Relaxed structures from a DFT study of Co substituting for Rh at the Σ3 (111)[1-10] symmetric tilt grain boundary in CsCl-type RhAl

They can include metastable forms and reference structures, such as a clean host or a free molecule. Learned potentials proposed many of the starting structures, and made any amorphous part.

A periodic cell (Al64CoRh63, net moment 1.2 μB), relaxed in r2SCAN:
128
Lattice="11.9142 0 0 0 11.9142 0 0 0 11.9142" pbc="T T T"
Rh 2.98 0 0.001
Rh 5.955 0 0
Rh 8.931 0 0
Co 11.913 0 0
Rh 2.975 2.977 0.001
Rh 5.955 2.979 0
Rh 8.936 2.977 0
Rh 11.912 2.982 0
Rh 2.977 5.957 0
Rh 5.956 5.957 0
Rh 8.934 5.957 0
Rh 11.913 5.957 0
Rh 2.975 8.938 0.001
Rh 5.956 8.935 0
Rh 8.936 8.938 0
Rh 11.913 8.932 0.001
Al 1.46 1.461 1.462
Al 4.463 1.487 1.488
Al 7.448 1.487 1.488
Al 10.451 1.461 1.462
Al 1.486 4.464 1.488
Al 4.464 4.465 1.489
Al 7.447 4.465 1.489
Al 10.425 4.464 1.488
Al 4.464 7.449 1.489
Al 7.447 7.449 1.489
Al 1.486 7.45 1.488
Al 10.425 7.45 1.488
Al 4.463 10.427 1.488
Al 7.448 10.427 1.488
Al 1.46 10.453 1.462
Al 10.451 10.453 1.462
Rh 2.975 0 2.977
Rh 5.956 0 2.979
Rh 8.937 0 2.977
Rh 11.913 0 2.982
Rh 2.972 2.974 2.974
Rh 5.955 2.978 2.978
Rh 8.939 2.974 2.974
Rh 11.913 2.976 2.977
Rh 2.976 5.957 2.978
Rh 5.956 5.957 2.978
Rh 8.935 5.957 2.978
Rh 11.913 5.957 2.979
Rh 2.972 8.941 2.974
Rh 5.956 8.937 2.978
Rh 8.939 8.941 2.974
Rh 11.913 8.938 2.977
Al 1.485 1.487 4.465
Al 4.464 1.488 4.466
Al 7.447 1.488 4.466
Al 10.426 1.487 4.465
Al 1.487 4.465 4.466
Al 4.464 4.466 4.466
Al 7.447 4.466 4.466
Al 10.424 4.465 4.466
Al 1.487 7.449 4.466
Al 4.464 7.449 4.466
Al 7.447 7.449 4.466
Al 10.424 7.449 4.466
Al 1.485 10.428 4.465
Al 4.464 10.427 4.466
Al 7.447 10.426 4.466
Al 10.426 10.427 4.465
Rh 2.977 0 5.957
Rh 5.956 0 5.958
Rh 8.934 0 5.958
Rh 11.913 0 5.957
Rh 2.976 2.978 5.958
Rh 5.956 2.978 5.958
Rh 8.935 2.978 5.958
Rh 11.913 2.979 5.958
Rh 2.976 5.957 5.958
Rh 5.956 5.957 5.958
Rh 8.935 5.957 5.958
Rh 11.913 5.957 5.958
Rh 2.976 8.937 5.958
Rh 5.956 8.937 5.958
Rh 8.935 8.937 5.958
Rh 11.913 8.935 5.958
Al 1.485 1.487 7.45
Al 4.464 1.488 7.449
Al 7.447 1.488 7.449
Al 10.426 1.487 7.45
Al 1.487 4.465 7.449
Al 4.464 4.466 7.449
Al 7.447 4.466 7.449
Al 10.424 4.465 7.449
Al 1.487 7.449 7.449
Al 4.464 7.449 7.449
Al 7.447 7.449 7.449
Al 10.424 7.449 7.449
Al 1.485 10.428 7.45
Al 4.464 10.426 7.449
Al 7.447 10.426 7.449
Al 10.426 10.427 7.45
Rh 2.975 0 8.938
Rh 5.955 0 8.936
Rh 8.936 0 8.938
Rh 11.913 0 8.933
Rh 2.972 2.974 8.941
Rh 5.956 2.978 8.937
Rh 8.939 2.974 8.941
Rh 11.913 2.977 8.938
Rh 2.976 5.957 8.937
Rh 5.956 5.957 8.938
Rh 8.935 5.957 8.937
Rh 11.913 5.957 8.936
Rh 2.972 8.941 8.941
Rh 5.956 8.937 8.937
Rh 8.939 8.941 8.941
Rh 11.913 8.938 8.938
Al 4.463 1.487 10.428
Al 7.448 1.487 10.428
Al 1.486 4.464 10.427
Al 4.464 4.465 10.426
Al 7.447 4.465 10.426
Al 10.425 4.464 10.427
Al 4.464 7.449 10.426
Al 7.447 7.449 10.426
Al 1.486 7.45 10.427
Al 10.425 7.45 10.427
Al 4.463 10.427 10.428
Al 7.448 10.427 10.428
Al 1.46 1.461 10.453
Al 10.451 1.461 10.453
Al 1.46 10.453 10.453
Al 10.451 10.453 10.453

A periodic cell (Al56CoRh55, net moment 1.1 μB), relaxed in r2SCAN with the first 20 atoms held:
112
Lattice="8.4246 0 0 4.2123 7.2959 0 0 0 24.8671" pbc="T T T"
Rh 2.106 1.216 0
Rh 6.318 1.216 0
Rh 4.212 4.864 0
Rh 8.425 4.864 0
Al 0 0 1.223
Al 4.212 0 1.223
Al 2.106 3.648 1.223
Al 6.318 3.648 1.223
Rh 4.212 2.432 1.934
Rh 8.425 2.432 1.934
Rh 6.318 6.08 1.934
Rh 10.531 6.08 1.934
Rh 4.212 2.432 22.933
Rh 8.425 2.432 22.933
Rh 6.318 6.08 22.933
Rh 10.531 6.08 22.933
Al 0 0 23.644
Al 4.212 0 23.644
Al 2.106 3.648 23.644
Al 6.318 3.648 23.644
Al 2.106 1.216 2.714
Al 6.318 1.216 2.712
Al 4.212 4.863 2.713
Al 8.424 4.863 2.712
Rh 2.106 3.647 3.679
Rh 6.319 3.647 3.679
Rh 4.212 7.295 3.679
Rh 8.425 7.295 3.679
Al 4.212 2.43 4.483
Al 8.425 2.43 4.483
Al 6.319 6.079 4.483
Al 10.531 6.078 4.482
Rh 2.106 1.214 5.364
Rh 6.319 1.215 5.361
Rh 4.213 4.861 5.361
Rh 8.424 4.862 5.361
Al 2.106 3.645 6.221
Al 6.319 3.645 6.221
Al 4.212 7.292 6.221
Al 8.425 7.293 6.221
Rh 4.213 2.428 7.077
Rh 8.425 2.428 7.077
Rh 6.319 6.075 7.077
Rh 10.531 6.076 7.076
Al 2.106 1.211 7.978
Al 6.319 1.211 7.961
Al 4.213 4.859 7.961
Al 8.425 4.859 7.961
Rh 2.106 3.636 8.76
Rh 6.319 3.643 8.759
Rh 4.218 7.294 8.761
Rh 8.419 7.294 8.761
Al 4.19 2.413 9.732
Al 8.447 2.413 9.732
Al 6.319 6.1 9.732
Al 10.531 6.074 9.732
Co 2.107 1.21 10.485
Rh 6.319 1.209 10.505
Rh 4.212 4.858 10.505
Rh 8.426 4.858 10.505
Al 0.035 0.014 11.202
Al 4.177 0.014 11.202
Al 2.106 3.601 11.202
Al 6.319 3.642 11.204
Rh 4.205 2.425 12.429
Rh 8.431 2.426 12.429
Rh 6.319 6.085 12.429
Rh 10.531 6.078 12.429
Al 2.106 3.648 13.645
Al 4.207 7.286 13.645
Al 8.43 7.286 13.645
Al 6.318 3.641 13.652
Rh 2.106 1.21 14.349
Rh 6.318 1.212 14.364
Rh 4.214 4.856 14.363
Rh 8.422 4.856 14.364
Al 4.209 2.424 15.137
Al 8.427 2.424 15.138
Al 6.318 6.077 15.138
Al 10.53 6.074 15.138
Rh 2.106 3.64 16.104
Rh 6.318 3.642 16.106
Rh 4.214 7.291 16.104
Rh 8.423 7.291 16.104
Al 2.106 1.211 16.904
Al 6.318 1.211 16.908
Al 4.212 4.859 16.907
Al 8.424 4.859 16.908
Rh 4.213 2.428 17.788
Rh 8.424 2.428 17.788
Rh 6.318 6.075 17.788
Rh 10.53 6.075 17.787
Al 2.106 3.645 18.646
Al 6.318 3.645 18.647
Al 4.212 7.293 18.646
Al 8.424 7.293 18.646
Rh 2.106 1.214 19.503
Rh 6.318 1.213 19.504
Rh 4.212 4.862 19.504
Rh 8.425 4.862 19.504
Al 4.212 2.43 20.385
Al 8.424 2.43 20.385
Al 6.318 6.078 20.385
Al 10.531 6.078 20.386
Rh 2.106 3.647 21.187
Rh 6.318 3.647 21.188
Rh 4.212 7.295 21.187
Rh 8.424 7.295 21.187
Al 2.106 1.216 22.155
Al 6.319 1.216 22.155
Al 4.212 4.864 22.155
Al 8.425 4.864 22.155

A periodic cell (Al56CoRh55, net moment 1.4 μB), relaxed in r2SCAN with the first 20 atoms held:
112
Lattice="8.4246 0 0 4.2123 7.2959 0 0 0 24.8671" pbc="T T T"
Rh 2.106 1.216 0
Rh 6.318 1.216 0
Rh 4.212 4.864 0
Rh 8.425 4.864 0
Al 0 0 1.223
Al 4.212 0 1.223
Al 2.106 3.648 1.223
Al 6.318 3.648 1.223
Rh 4.212 2.432 1.934
Rh 8.425 2.432 1.934
Rh 6.318 6.08 1.934
Rh 10.531 6.08 1.934
Rh 4.212 2.432 22.933
Rh 8.425 2.432 22.933
Rh 6.318 6.08 22.933
Rh 10.531 6.08 22.933
Al 0 0 23.644
Al 4.212 0 23.644
Al 2.106 3.648 23.644
Al 6.318 3.648 23.644
Al 2.106 1.216 2.711
Al 6.318 1.216 2.711
Al 4.212 4.863 2.711
Al 8.424 4.864 2.71
Rh 2.106 3.647 3.679
Rh 6.319 3.647 3.679
Rh 4.212 7.295 3.679
Rh 8.425 7.295 3.679
Al 4.212 2.43 4.481
Al 8.425 2.43 4.48
Al 6.318 6.078 4.48
Al 10.531 6.078 4.48
Rh 2.106 1.214 5.362
Rh 6.319 1.214 5.362
Rh 4.212 4.862 5.362
Rh 8.425 4.862 5.362
Al 2.107 3.645 6.219
Al 6.318 3.644 6.219
Al 4.212 7.293 6.219
Al 8.425 7.293 6.219
Rh 4.212 2.428 7.077
Rh 8.425 2.428 7.078
Rh 6.318 6.075 7.078
Rh 10.531 6.076 7.078
Al 2.107 1.211 7.96
Al 6.318 1.211 7.96
Al 4.212 4.859 7.96
Al 8.425 4.859 7.953
Rh 2.109 3.641 8.759
Rh 6.316 3.641 8.759
Rh 4.212 7.291 8.76
Rh 8.425 7.294 8.759
Al 4.212 2.426 9.74
Al 8.425 2.42 9.726
Al 6.313 6.077 9.725
Al 10.536 6.077 9.725
Rh 2.117 1.216 10.512
Rh 6.308 1.216 10.512
Rh 4.212 4.846 10.512
Rh 8.425 4.858 10.487
Al 6.328 3.648 11.211
Al 10.521 3.648 11.211
Al 4.212 7.29 11.21
Al 8.424 7.277 11.21
Co 4.212 2.433 12.434
Rh 8.424 2.44 12.434
Rh 6.327 6.073 12.434
Rh 10.523 6.073 12.433
Al 6.328 3.648 13.656
Al 10.521 3.648 13.656
Al 4.212 7.29 13.657
Al 8.425 7.277 13.657
Rh 2.117 1.216 14.355
Rh 6.307 1.216 14.355
Rh 4.212 4.846 14.355
Rh 8.424 4.857 14.38
Al 4.212 2.426 15.127
Al 8.424 2.42 15.141
Al 6.313 6.077 15.142
Al 10.536 6.077 15.142
Rh 2.109 3.641 16.108
Rh 6.316 3.641 16.108
Rh 4.212 7.291 16.108
Rh 8.424 7.294 16.108
Al 2.106 1.211 16.907
Al 6.318 1.211 16.907
Al 4.212 4.859 16.907
Al 8.425 4.859 16.914
Rh 4.212 2.428 17.79
Rh 8.425 2.428 17.789
Rh 6.318 6.075 17.789
Rh 10.531 6.075 17.789
Al 2.106 3.644 18.648
Al 6.318 3.644 18.648
Al 4.212 7.293 18.648
Al 8.424 7.293 18.648
Rh 2.106 1.214 19.505
Rh 6.319 1.214 19.505
Rh 4.212 4.862 19.505
Rh 8.425 4.862 19.506
Al 4.212 2.43 20.386
Al 8.425 2.43 20.387
Al 6.318 6.078 20.387
Al 10.531 6.078 20.387
Rh 2.106 3.647 21.188
Rh 6.318 3.647 21.188
Rh 4.212 7.295 21.188
Rh 8.424 7.295 21.188
Al 2.106 1.216 22.156
Al 6.318 1.216 22.156
Al 4.212 4.863 22.156
Al 8.425 4.864 22.157

A slab (Al56CoRh55, net moment 0.7 μB), relaxed in r2SCAN with the first 20 atoms held:
112
Lattice="8.4246 0 0 4.2123 7.2959 0 0 0 36.31" pbc="T T F"
Rh 4.208 2.438 16.63
Rh 8.42 2.438 16.63
Rh 6.314 6.086 16.63
Rh 10.526 6.086 16.63
Al 4.208 0.006 17.323
Al 8.421 0.006 17.323
Al 6.314 3.654 17.323
Al 10.527 3.654 17.323
Rh 2.102 1.222 18.542
Rh 6.314 1.222 18.542
Rh 4.208 4.87 18.542
Rh 8.42 4.87 18.542
Al 4.208 0.006 19.759
Al 8.421 0.006 19.759
Al 6.314 3.654 19.759
Al 10.527 3.654 19.759
Rh 4.208 2.438 20.448
Rh 8.42 2.438 20.448
Rh 6.314 6.086 20.448
Rh 10.526 6.086 20.448
Rh 4.208 2.437 6.5
Rh 8.42 2.437 6.5
Rh 6.314 6.085 6.5
Rh 10.526 6.085 6.5
Al 4.208 0.006 7.134
Al 8.42 0.006 7.134
Al 6.314 3.654 7.134
Al 10.526 3.654 7.134
Rh 2.102 1.222 8.092
Rh 6.314 1.222 8.092
Rh 4.208 4.87 8.092
Rh 8.42 4.87 8.092
Al 4.208 2.438 8.888
Al 8.42 2.438 8.888
Al 6.314 6.086 8.888
Al 10.526 6.086 8.888
Rh 4.208 0.006 9.799
Rh 8.42 0.006 9.799
Rh 6.314 3.654 9.799
Rh 10.526 3.654 9.799
Al 2.102 1.221 10.591
Al 6.314 1.221 10.591
Al 4.208 4.869 10.591
Al 8.42 4.869 10.591
Rh 4.208 2.438 11.499
Rh 8.42 2.438 11.499
Rh 6.314 6.086 11.499
Rh 10.526 6.086 11.499
Al 4.208 0.005 12.32
Al 8.42 0.005 12.32
Al 6.314 3.653 12.32
Al 10.526 3.653 12.32
Rh 2.102 1.222 13.198
Rh 6.314 1.222 13.198
Rh 4.208 4.87 13.198
Rh 8.42 4.87 13.198
Al 4.208 2.437 14.073
Al 8.42 2.437 14.073
Al 6.314 6.085 14.073
Al 10.526 6.085 14.073
Rh 4.208 0.005 14.877
Rh 8.42 0.005 14.877
Rh 6.314 3.653 14.877
Rh 10.526 3.653 14.877
Al 2.102 1.222 15.833
Al 6.314 1.222 15.833
Al 4.208 4.87 15.833
Al 8.42 4.87 15.833
Al 2.101 1.221 21.247
Al 6.315 1.221 21.247
Al 4.208 4.87 21.247
Al 8.42 4.87 21.246
Rh 4.208 0.006 22.201
Rh 8.42 0.005 22.206
Rh 6.314 3.653 22.201
Rh 10.527 3.653 22.201
Al 4.208 2.438 23.015
Al 8.42 2.436 23.011
Al 6.313 6.086 23.011
Al 10.527 6.086 23.011
Rh 2.099 1.22 23.878
Rh 6.316 1.22 23.878
Rh 4.208 4.872 23.878
Rh 8.42 4.869 23.879
Al 4.208 0.01 24.749
Al 6.31 3.651 24.748
Al 10.53 3.651 24.748
Al 8.42 0.006 24.784
Rh 4.208 2.437 25.587
Rh 8.42 2.424 25.592
Rh 6.302 6.092 25.592
Rh 10.538 6.092 25.592
Al 2.078 1.208 26.474
Al 6.338 1.208 26.474
Al 4.208 4.897 26.474
Al 8.42 4.87 26.46
Rh 4.208 0.009 27.248
Rh 6.312 3.653 27.247
Rh 10.528 3.653 27.247
Co 8.42 0.006 27.258
Al 4.208 2.438 28.292
Al 8.42 2.412 28.273
Al 6.291 6.099 28.274
Al 10.549 6.099 28.274
Rh 2.1 1.222 28.942
Rh 6.316 1.222 28.942
Rh 4.208 4.872 28.941
Rh 8.42 4.87 28.934
Al 8.42 0.005 29.749
Al 6.349 3.673 29.79
Al 10.491 3.673 29.79
Al 8.42 7.261 29.79

A slab (Al56CoRh55, net moment 1.1 μB), relaxed in r2SCAN with the first 20 atoms held:
112
Lattice="8.4246 0 0 4.2123 7.2959 0 0 0 36.31" pbc="T T F"
Rh 4.208 2.438 16.63
Rh 8.42 2.438 16.63
Rh 6.314 6.086 16.63
Rh 10.526 6.086 16.63
Al 4.208 0.006 17.323
Al 8.421 0.006 17.323
Al 6.314 3.654 17.323
Al 10.527 3.654 17.323
Rh 2.102 1.222 18.542
Rh 6.314 1.222 18.542
Rh 4.208 4.87 18.542
Rh 8.42 4.87 18.542
Al 4.208 0.006 19.759
Al 8.421 0.006 19.759
Al 6.314 3.654 19.759
Al 10.527 3.654 19.759
Rh 4.208 2.438 20.448
Rh 8.42 2.438 20.448
Rh 6.314 6.086 20.448
Rh 10.526 6.086 20.448
Rh 8.42 2.437 6.512
Rh 4.207 2.507 6.515
Rh 6.252 6.049 6.514
Rh 10.587 6.049 6.514
Al 4.207 0.006 7.128
Al 8.419 0.013 7.162
Al 6.32 3.65 7.161
Al 10.519 3.65 7.161
Rh 2.11 1.216 8.089
Rh 6.304 1.216 8.089
Co 4.207 4.87 8.093
Rh 8.419 4.88 8.089
Al 8.42 2.437 8.894
Al 4.207 2.455 8.891
Al 6.297 6.076 8.891
Al 10.542 6.076 8.89
Rh 4.207 0.005 9.798
Rh 6.308 3.656 9.799
Rh 10.531 3.656 9.799
Rh 12.632 7.294 9.799
Al 2.103 1.219 10.592
Al 6.312 1.219 10.592
Al 4.207 4.869 10.575
Al 8.42 4.871 10.592
Rh 4.207 2.441 11.498
Rh 8.42 2.438 11.507
Rh 6.311 6.083 11.498
Rh 10.529 6.083 11.498
Al 4.207 0.005 12.317
Al 8.42 0.006 12.323
Al 6.314 3.652 12.323
Al 10.525 3.652 12.323
Rh 2.104 1.22 13.199
Rh 6.311 1.22 13.199
Rh 4.207 4.869 13.197
Rh 8.42 4.873 13.199
Al 4.208 2.437 14.074
Al 8.42 2.437 14.075
Al 6.313 6.084 14.074
Al 10.526 6.085 14.074
Rh 4.208 0.005 14.877
Rh 8.42 0.005 14.877
Rh 6.314 3.653 14.877
Rh 10.526 3.653 14.877
Al 2.102 1.222 15.834
Al 6.314 1.222 15.834
Al 4.208 4.87 15.832
Al 8.42 4.87 15.834
Al 2.102 1.222 21.247
Al 6.314 1.222 21.247
Al 4.208 4.87 21.247
Al 8.42 4.87 21.247
Rh 4.208 0.005 22.202
Rh 8.42 0.005 22.202
Rh 6.314 3.653 22.202
Rh 10.526 3.653 22.202
Al 4.208 2.437 23.013
Al 8.42 2.437 23.013
Al 6.314 6.085 23.013
Al 10.526 6.085 23.013
Rh 2.102 1.222 23.878
Rh 6.314 1.221 23.878
Rh 4.208 4.869 23.878
Rh 8.42 4.869 23.878
Al 4.208 0.005 24.754
Al 8.42 0.005 24.754
Al 6.314 3.654 24.753
Al 10.526 3.654 24.753
Rh 4.208 2.438 25.588
Rh 8.42 2.438 25.588
Rh 6.314 6.086 25.588
Rh 10.526 6.086 25.588
Al 2.102 1.222 26.476
Al 6.314 1.222 26.476
Al 4.208 4.87 26.476
Al 8.42 4.87 26.476
Rh 4.208 0.007 27.26
Rh 8.42 0.007 27.26
Rh 6.314 3.654 27.26
Rh 10.526 3.654 27.26
Al 4.208 2.439 28.317
Al 8.42 2.439 28.317
Al 6.314 6.087 28.317
Al 10.526 6.087 28.317
Rh 2.102 1.223 28.96
Rh 6.314 1.223 28.96
Rh 4.208 4.871 28.96
Rh 8.42 4.871 28.96
Al 4.208 0.006 29.818
Al 8.42 0.006 29.818
Al 6.314 3.654 29.818
Al 10.526 3.654 29.818

A slab (Al56CoRh55, net moment 1.9 μB), relaxed in r2SCAN with the first 20 atoms held:
112
Lattice="8.4246 0 0 4.2123 7.2959 0 0 0 36.31" pbc="T T F"
Rh 4.208 2.438 16.63
Rh 8.42 2.438 16.63
Rh 6.314 6.086 16.63
Rh 10.526 6.086 16.63
Al 4.208 0.006 17.323
Al 8.421 0.006 17.323
Al 6.314 3.654 17.323
Al 10.527 3.654 17.323
Rh 2.102 1.222 18.542
Rh 6.314 1.222 18.542
Rh 4.208 4.87 18.542
Rh 8.42 4.87 18.542
Al 4.208 0.006 19.759
Al 8.421 0.006 19.759
Al 6.314 3.654 19.759
Al 10.527 3.654 19.759
Rh 4.208 2.438 20.448
Rh 8.42 2.438 20.448
Rh 6.314 6.086 20.448
Rh 10.526 6.086 20.448
Rh 8.42 2.428 6.49
Rh 6.304 6.092 6.491
Rh 10.536 6.092 6.491
Co 4.208 2.439 6.624
Al 8.42 0.006 7.11
Al 6.385 3.695 7.134
Al 10.455 3.695 7.134
Al 8.42 7.221 7.134
Rh 2.165 1.258 8.045
Rh 6.251 1.258 8.045
Rh 4.208 4.797 8.043
Rh 8.42 4.87 8.108
Al 8.42 2.421 8.874
Al 6.3 6.093 8.875
Al 10.54 6.093 8.875
Al 4.208 2.437 9.004
Rh 4.208 0.004 9.8
Rh 8.42 0.006 9.775
Rh 6.315 3.654 9.8
Rh 10.525 3.654 9.8
Al 2.099 1.22 10.58
Al 6.317 1.22 10.58
Al 4.208 4.872 10.579
Al 8.42 4.869 10.6
Rh 4.208 2.438 11.527
Rh 8.42 2.435 11.492
Rh 6.312 6.087 11.492
Rh 10.528 6.087 11.492
Al 4.208 0.002 12.321
Al 8.42 0.005 12.315
Al 6.317 3.654 12.321
Al 10.524 3.654 12.321
Rh 2.1 1.22 13.196
Rh 6.316 1.22 13.196
Rh 4.208 4.872 13.196
Rh 8.42 4.87 13.2
Al 4.208 2.437 14.087
Al 8.42 2.435 14.072
Al 6.312 6.086 14.072
Al 10.528 6.086 14.072
Rh 4.208 0.004 14.876
Rh 8.42 0.005 14.876
Rh 6.315 3.654 14.876
Rh 10.525 3.654 14.876
Al 2.101 1.221 15.833
Al 6.315 1.221 15.833
Al 4.208 4.87 15.833
Al 8.42 4.87 15.837
Al 2.102 1.222 21.247
Al 6.314 1.222 21.247
Al 4.208 4.87 21.247
Al 8.42 4.87 21.247
Rh 4.208 0.005 22.202
Rh 8.42 0.005 22.201
Rh 6.314 3.653 22.202
Rh 10.526 3.653 22.202
Al 4.208 2.437 23.013
Al 8.42 2.437 23.013
Al 6.314 6.085 23.013
Al 10.526 6.085 23.013
Rh 2.102 1.221 23.878
Rh 6.314 1.221 23.878
Rh 4.208 4.87 23.878
Rh 8.42 4.869 23.878
Al 4.208 0.006 24.753
Al 8.42 0.006 24.753
Al 6.314 3.654 24.753
Al 10.526 3.654 24.753
Rh 4.208 2.438 25.588
Rh 8.42 2.438 25.588
Rh 6.314 6.086 25.588
Rh 10.526 6.086 25.588
Al 2.102 1.222 26.476
Al 6.314 1.222 26.476
Al 4.208 4.87 26.476
Al 8.42 4.87 26.476
Rh 4.208 0.007 27.26
Rh 8.42 0.006 27.26
Rh 6.314 3.654 27.26
Rh 10.526 3.654 27.26
Al 4.208 2.438 28.317
Al 8.42 2.438 28.317
Al 6.314 6.086 28.317
Al 10.526 6.086 28.317
Rh 2.102 1.223 28.96
Rh 6.314 1.223 28.96
Rh 4.208 4.871 28.96
Rh 8.42 4.871 28.96
Al 4.208 0.006 29.818
Al 8.42 0.006 29.818
Al 6.314 3.654 29.818
Al 10.526 3.654 29.818

A slab (Al56CoRh55), relaxed in r2SCAN with the first 20 atoms held:
112
Lattice="8.4246 0 0 4.2123 7.2959 0 0 0 36.31" pbc="T T F"
Rh 4.208 2.438 16.63
Rh 8.42 2.438 16.63
Rh 6.314 6.086 16.63
Rh 10.526 6.086 16.63
Al 4.208 0.006 17.323
Al 8.421 0.006 17.323
Al 6.314 3.654 17.323
Al 10.527 3.654 17.323
Rh 2.102 1.222 18.542
Rh 6.314 1.222 18.542
Rh 4.208 4.87 18.542
Rh 8.42 4.87 18.542
Al 4.208 0.006 19.759
Al 8.421 0.006 19.759
Al 6.314 3.654 19.759
Al 10.527 3.654 19.759
Rh 4.208 2.438 20.448
Rh 8.42 2.438 20.448
Rh 6.314 6.086 20.448
Rh 10.526 6.086 20.448
Rh 4.208 2.438 6.501
Rh 8.42 2.438 6.501
Rh 6.314 6.085 6.501
Rh 10.526 6.085 6.501
Al 4.208 0.007 7.135
Al 8.42 0.006 7.135
Al 6.314 3.654 7.135
Al 10.526 3.654 7.135
Rh 2.102 1.222 8.092
Rh 6.314 1.222 8.092
Rh 4.208 4.87 8.092
Rh 8.42 4.87 8.092
Al 4.208 2.438 8.888
Al 8.42 2.438 8.888
Al 6.314 6.086 8.888
Al 10.526 6.086 8.888
Rh 4.208 0.006 9.799
Rh 8.42 0.006 9.799
Rh 6.314 3.654 9.799
Rh 10.526 3.654 9.799
Al 2.102 1.221 10.591
Al 6.314 1.221 10.591
Al 4.208 4.869 10.591
Al 8.42 4.869 10.591
Rh 4.208 2.438 11.499
Rh 8.42 2.438 11.499
Rh 6.314 6.086 11.499
Rh 10.526 6.086 11.499
Al 4.208 0.005 12.32
Al 8.42 0.005 12.32
Al 6.314 3.653 12.32
Al 10.526 3.653 12.32
Rh 2.102 1.222 13.199
Rh 6.314 1.222 13.199
Rh 4.208 4.87 13.199
Rh 8.42 4.87 13.199
Al 4.208 2.437 14.073
Al 8.42 2.437 14.073
Al 6.314 6.085 14.073
Al 10.526 6.085 14.073
Rh 4.208 0.005 14.877
Rh 8.42 0.005 14.877
Rh 6.314 3.653 14.877
Rh 10.526 3.653 14.877
Al 2.102 1.222 15.833
Al 6.314 1.222 15.833
Al 4.208 4.87 15.833
Al 8.42 4.87 15.833
Al 2.102 1.222 21.247
Al 6.314 1.221 21.247
Al 4.207 4.87 21.248
Al 8.421 4.87 21.248
Rh 4.208 0.005 22.201
Rh 8.42 0.005 22.201
Rh 6.314 3.654 22.202
Rh 10.526 3.654 22.201
Al 4.208 2.437 23.012
Al 8.42 2.437 23.012
Al 6.314 6.085 23.013
Al 10.526 6.085 23.017
Rh 2.102 1.221 23.875
Rh 6.314 1.221 23.878
Rh 4.207 4.87 23.878
Rh 8.421 4.87 23.878
Al 4.209 0.004 24.753
Al 8.419 0.004 24.753
Al 6.314 3.653 24.752
Al 10.526 3.655 24.753
Rh 4.21 2.438 25.584
Rh 8.418 2.438 25.584
Rh 6.314 6.082 25.584
Rh 10.526 6.085 25.597
Al 2.102 1.222 26.468
Al 6.314 1.22 26.481
Al 4.207 4.87 26.482
Al 8.421 4.87 26.482
Rh 0.007 0.013 27.259
Rh 4.197 0.013 27.259
Rh 2.102 3.641 27.26
Rh 6.314 3.654 27.258
Al 4.183 2.424 28.313
Al 8.445 2.424 28.313
Al 6.314 6.114 28.312
Al 10.526 6.086 28.356
Co 2.102 1.222 28.859
Rh 6.314 1.22 28.96
Rh 4.206 4.872 28.962
Rh 8.422 4.872 28.962
Al 0.108 0.068 29.786
Al 4.096 0.068 29.786
Al 2.102 3.527 29.787
Al 6.314 3.652 29.795
